Relaxed structures from a DFT study of Cl in place of one Ti atom 4.7 Å below the Si-terminated C54-TiSi2(111) surface; axes a < b < c

They can include metastable forms, forms that only their symmetry keeps from distorting, and reference structures, such as a clean host or a free molecule. Many lattices were held, and may come from another functional. Learned potentials proposed many of the starting structures, and made any amorphous part.

A slab (1 Cl, 36 Si and 17 Ti atoms), relaxed in rev-vdW-DF2 with the first 15 atoms held:
54
Lattice="7.6399 0 0 -3.5942 8.9087 0 0 0 24.4" pbc="T T F"
Si 1.923 2.756 5.5
Si -1.822 5.725 5.5
Si 2.073 8.695 5.5
Si 4.988 2.775 6.434
Si 1.243 5.744 6.434
Si -2.502 8.714 6.434
Ti 3.425 0.784 6.756
Ti -0.319 3.754 6.756
Ti 3.576 6.724 6.756
Ti 6.49 0.804 7.689
Ti 2.746 3.773 7.689
Ti -0.999 6.743 7.689
Si 1.183 1.783 8.011
Si 5.079 4.752 8.011
Si 1.334 7.722 8.011
Si 4.264 1.83 8.923
Si 0.52 4.8 8.922
Si 4.407 7.778 8.927
Si -1.1 2.859 9.203
Si 2.795 5.836 9.213
Si -0.945 8.805 9.212
Si 1.948 2.837 10.137
Si -1.795 5.823 10.134
Si 2.109 8.787 10.145
Ti 0.396 0.862 10.522
Ti 4.272 3.847 10.483
Ti 0.539 6.806 10.506
Ti 3.433 0.892 11.44
Ti -0.311 3.871 11.406
Ti 3.592 6.862 11.433
Si 5.78 1.821 11.681
Si 2.03 4.81 11.687
Si -1.722 7.783 11.691
Si 1.247 1.931 12.729
Si 5.136 4.89 12.688
Si 1.407 7.877 12.707
Si 3.521 2.964 12.943
Si -0.225 5.916 12.982
Si 7.337 0.008 13.169
Si -1.116 2.992 13.635
Si 2.811 5.904 13.671
Si -0.918 8.817 13.744
Ti 4.969 0.985 14.309
Ti 1.234 3.97 14.342
Ti -2.497 6.861 14.366
Ti 4.39 3.923 15.119
Ti 0.673 6.974 15.132
Si 2.621 2.039 15.329
Si -0.952 5.093 15.508
Si 3.054 8.221 15.569
Si -0.89 2.749 15.912
Si 2.902 5.841 16.004
Si -0.808 8.784 16.104
Cl 3.662 8.876 17.534

A slab (1 Cl, 36 Si and 17 Ti atoms), relaxed in rev-vdW-DF2 with the first 15 atoms held:
54
Lattice="7.6399 0 0 -3.5942 8.9087 0 0 0 24.4" pbc="T T F"
Si 1.923 2.756 5.5
Si -1.822 5.725 5.5
Si 2.073 8.695 5.5
Si 4.988 2.775 6.434
Si 1.243 5.744 6.434
Si -2.502 8.714 6.434
Ti 3.425 0.784 6.756
Ti -0.319 3.754 6.756
Ti 3.576 6.724 6.756
Ti 6.49 0.804 7.689
Ti 2.746 3.773 7.689
Ti -0.999 6.743 7.689
Si 1.183 1.783 8.011
Si 5.079 4.752 8.011
Si 1.334 7.722 8.011
Si 4.264 1.827 8.927
Si 0.518 4.795 8.922
Si 4.405 7.777 8.931
Si -1.098 2.856 9.212
Si 2.788 5.831 9.206
Si -0.948 8.805 9.213
Si 1.948 2.843 10.145
Si -1.794 5.819 10.135
Si 2.099 8.799 10.145
Ti 0.396 0.863 10.536
Ti 4.275 3.848 10.481
Ti 0.538 6.801 10.502
Ti 3.44 0.896 11.437
Ti -0.305 3.869 11.414
Ti 3.58 6.85 11.411
Si 5.794 1.833 11.733
Si 2.035 4.812 11.702
Si -1.727 7.78 11.691
Si 5.122 4.897 12.678
Si 1.406 7.859 12.705
Si 1.257 1.924 12.751
Si 3.526 2.966 12.94
Si -0.237 5.916 12.976
Si 3.717 8.886 13.064
Si -1.071 3.019 13.733
Si 2.821 5.953 13.712
Si -0.889 8.811 13.732
Ti 4.989 1.006 14.336
Ti 1.277 3.992 14.31
Ti -2.466 6.854 14.396
Ti 4.336 3.949 15.116
Ti 0.647 6.926 15.143
Si 2.598 2.012 15.317
Si 3.098 8.232 15.382
Si -0.926 4.903 15.512
Si 6.397 2.552 16.081
Si 2.907 5.901 16.06
Si -0.943 8.725 16.089
Cl -0.412 1.975 17.929

A slab (1 Cl, 36 Si and 17 Ti atoms), relaxed in rev-vdW-DF2 with the first 15 atoms held:
54
Lattice="7.6399 0 0 -3.5942 8.9087 0 0 0 24.4" pbc="T T F"
Si 1.923 2.756 5.5
Si -1.822 5.725 5.5
Si 2.073 8.695 5.5
Si 4.988 2.775 6.434
Si 1.243 5.744 6.434
Si -2.502 8.714 6.434
Ti 3.425 0.784 6.756
Ti -0.319 3.754 6.756
Ti 3.576 6.724 6.756
Ti 6.49 0.804 7.689
Ti 2.746 3.773 7.689
Ti -0.999 6.743 7.689
Si 1.183 1.783 8.011
Si 5.079 4.752 8.011
Si 1.334 7.722 8.011
Si 4.257 1.836 8.928
Si 0.509 4.798 8.934
Si 4.417 7.765 8.928
Si -1.101 2.858 9.224
Si 2.789 5.828 9.207
Si -0.946 8.793 9.21
Si 1.95 2.858 10.135
Si -1.799 5.834 10.149
Si 2.102 8.789 10.128
Ti 0.402 0.863 10.517
Ti 4.286 3.842 10.512
Ti 0.545 6.81 10.514
Ti 3.436 0.903 11.398
Ti 3.568 6.858 11.407
Ti -0.313 3.849 11.46
Si 5.785 1.821 11.683
Si 2.038 4.797 11.717
Si -1.724 7.784 11.755
Si 1.281 1.915 12.735
Si 5.173 4.866 12.715
Si 1.378 7.962 12.765
Si 3.551 2.986 12.977
Si -0.213 5.924 12.96
Si 3.719 8.896 12.967
Si 2.836 5.932 13.704
Si 6.502 2.812 13.828
Si -0.768 8.853 13.751
Ti 1.267 3.976 14.32
Ti -2.491 6.901 14.316
Ti 0.474 0.993 15.143
Ti 0.629 6.966 15.127
Ti 4.411 3.931 15.233
Si 2.728 2.024 15.382
Si -0.951 5.103 15.417
Si 2.833 8.104 15.359
Si 2.787 5.73 16.032
Si -1.152 8.547 16.09
Si -0.747 2.932 16.177
Cl 3.891 2.578 17.292

A slab (1 Cl, 36 Si and 17 Ti atoms), relaxed in rev-vdW-DF2 with the first 15 atoms held:
54
Lattice="7.6399 0 0 -3.5942 8.9087 0 0 0 24.4" pbc="T T F"
Si 1.923 2.756 5.5
Si -1.822 5.725 5.5
Si 2.073 8.695 5.5
Si 4.988 2.775 6.434
Si 1.243 5.744 6.434
Si -2.502 8.714 6.434
Ti 3.425 0.784 6.756
Ti -0.319 3.754 6.756
Ti 3.576 6.724 6.756
Ti 6.49 0.804 7.689
Ti 2.746 3.773 7.689
Ti -0.999 6.743 7.689
Si 1.183 1.783 8.011
Si 5.079 4.752 8.011
Si 1.334 7.722 8.011
Si 4.254 1.835 8.924
Si 0.509 4.798 8.934
Si 4.415 7.758 8.934
Si -1.101 2.863 9.221
Si 2.787 5.827 9.218
Si -0.951 8.792 9.202
Si 1.933 2.87 10.146
Si 2.102 8.778 10.143
Si -1.796 5.83 10.154
Ti 0.392 0.855 10.515
Ti 4.273 3.836 10.514
Ti 0.549 6.807 10.518
Ti 3.423 0.916 11.378
Ti 3.586 6.859 11.414
Ti -0.322 3.846 11.469
Si 5.764 1.826 11.641
Si -1.7 7.797 11.746
Si 2.049 4.819 11.759
Si 1.228 1.881 12.709
Si 5.147 4.865 12.716
Si 1.377 7.923 12.736
Si 3.505 2.946 13.027
Si -0.196 5.929 12.974
Si 3.699 8.864 13.008
Si 2.888 0.036 13.763
Si 6.434 2.728 13.782
Si 2.801 5.958 13.848
Ti -2.404 6.95 14.198
Ti 1.183 3.889 14.256
Ti 0.383 0.979 15.185
Ti 4.343 4.075 15.201
Ti 0.767 7.077 15.188
Si -0.921 5.238 15.417
Si 2.759 2.081 15.503
Si 3.519 6.915 15.917
Si -0.947 3.024 16.104
Si -1.13 8.616 16.062
Si 2.107 5.124 16.329
Cl 2.309 8.823 16.505

A slab (1 Cl, 36 Si and 17 Ti atoms), relaxed in rev-vdW-DF2 with the first 15 atoms held:
54
Lattice="7.6399 0 0 -3.5942 8.9087 0 0 0 24.4" pbc="T T F"
Si 1.923 2.756 5.5
Si -1.822 5.725 5.5
Si 2.073 8.695 5.5
Si 4.988 2.775 6.434
Si 1.243 5.744 6.434
Si -2.502 8.714 6.434
Ti 3.425 0.784 6.756
Ti -0.319 3.754 6.756
Ti 3.576 6.724 6.756
Ti 6.49 0.804 7.689
Ti 2.746 3.773 7.689
Ti -0.999 6.743 7.689
Si 1.183 1.783 8.011
Si 5.079 4.752 8.011
Si 1.334 7.722 8.011
Si -1.147 8.867 8.839
Si 4.348 1.908 8.851
Si 0.51 4.799 8.948
Si 4.382 7.685 8.993
Si -1.048 2.842 9.245
Si 2.788 5.775 9.256
Si 1.902 2.96 10.131
Si -1.789 5.815 10.137
Si 2.242 8.733 10.145
Ti 0.447 0.865 10.527
Ti 4.312 3.82 10.539
Ti 0.565 6.783 10.6
Cl 2.966 0.133 10.98
Ti -0.302 3.835 11.457
Ti 3.602 6.768 11.469
Si 5.662 1.768 11.758
Si 2.071 4.731 11.823
Si -1.7 7.284 12.122
Si 1.233 1.921 12.778
Si 5.163 4.77 12.792
Si 1.523 7.74 12.874
Si 3.576 2.741 12.994
Si 3.745 8.827 13.015
Si -0.103 5.766 13.139
Si -0.986 2.86 13.762
Si 2.909 5.826 13.832
Si -0.834 8.886 13.918
Ti 5.107 0.909 14.473
Ti 1.34 3.859 14.487
Ti -2.408 6.825 14.515
Ti 0.531 0.941 15.194
Ti 4.43 3.916 15.176
Ti 0.692 6.885 15.278
Si 2.862 2.001 15.578
Si -0.901 5.011 15.633
Si 3.007 7.956 15.571
Si -1.046 2.679 16.126
Si 2.826 5.62 16.193
Si -0.955 8.584 16.275

A slab (1 Cl, 36 Si and 17 Ti atoms), relaxed in rev-vdW-DF2 with the first 15 atoms held:
54
Lattice="7.6399 0 0 -3.5942 8.9087 0 0 0 24.4" pbc="T T F"
Si 1.923 2.756 5.5
Si -1.822 5.725 5.5
Si 2.073 8.695 5.5
Si 4.988 2.775 6.434
Si 1.243 5.744 6.434
Si -2.502 8.714 6.434
Ti 3.425 0.784 6.756
Ti -0.319 3.754 6.756
Ti 3.576 6.724 6.756
Ti 6.49 0.804 7.689
Ti 2.746 3.773 7.689
Ti -0.999 6.743 7.689
Si 1.183 1.783 8.011
Si 5.079 4.752 8.011
Si 1.334 7.722 8.011
Si 4.358 2.002 8.76
Si 0.537 4.781 8.945
Si 4.493 7.624 8.938
Si -1.128 8.895 9.052
Si 2.818 5.753 9.245
Si -1.032 2.827 9.296
Si 2.437 8.542 9.972
Si 1.979 2.874 10.158
Si -1.748 5.847 10.179
Ti 0.43 0.852 10.517
Ti 4.362 3.854 10.546
Ti 0.62 6.763 10.605
Cl 4.051 0.306 10.898
Ti -0.242 3.909 11.458
Ti 3.609 6.776 11.463
Si 2.114 4.724 11.814
Si -1.739 7.75 11.841
Si 5.881 1.89 11.908
Si 1.352 1.878 12.722
Si 5.208 4.863 12.764
Si 7.283 0 12.968
Si 3.687 2.786 12.978
Si 1.583 7.641 12.975
Si -0.188 5.904 13.069
Si -0.893 2.987 13.838
Si 2.991 5.807 13.84
Si -0.746 8.9 13.786
Ti 5.175 0.951 14.485
Ti 1.413 3.88 14.456
Ti -2.347 6.876 14.455
Ti 0.584 0.962 15.149
Ti 4.484 3.926 15.184
Ti 0.736 6.861 15.266
Si 2.916 2.013 15.526
Si 3.065 7.955 15.514
Si -0.847 4.989 15.574
Si -1.017 2.648 16.177
Si 2.876 5.631 16.21
Si -0.904 8.602 16.161
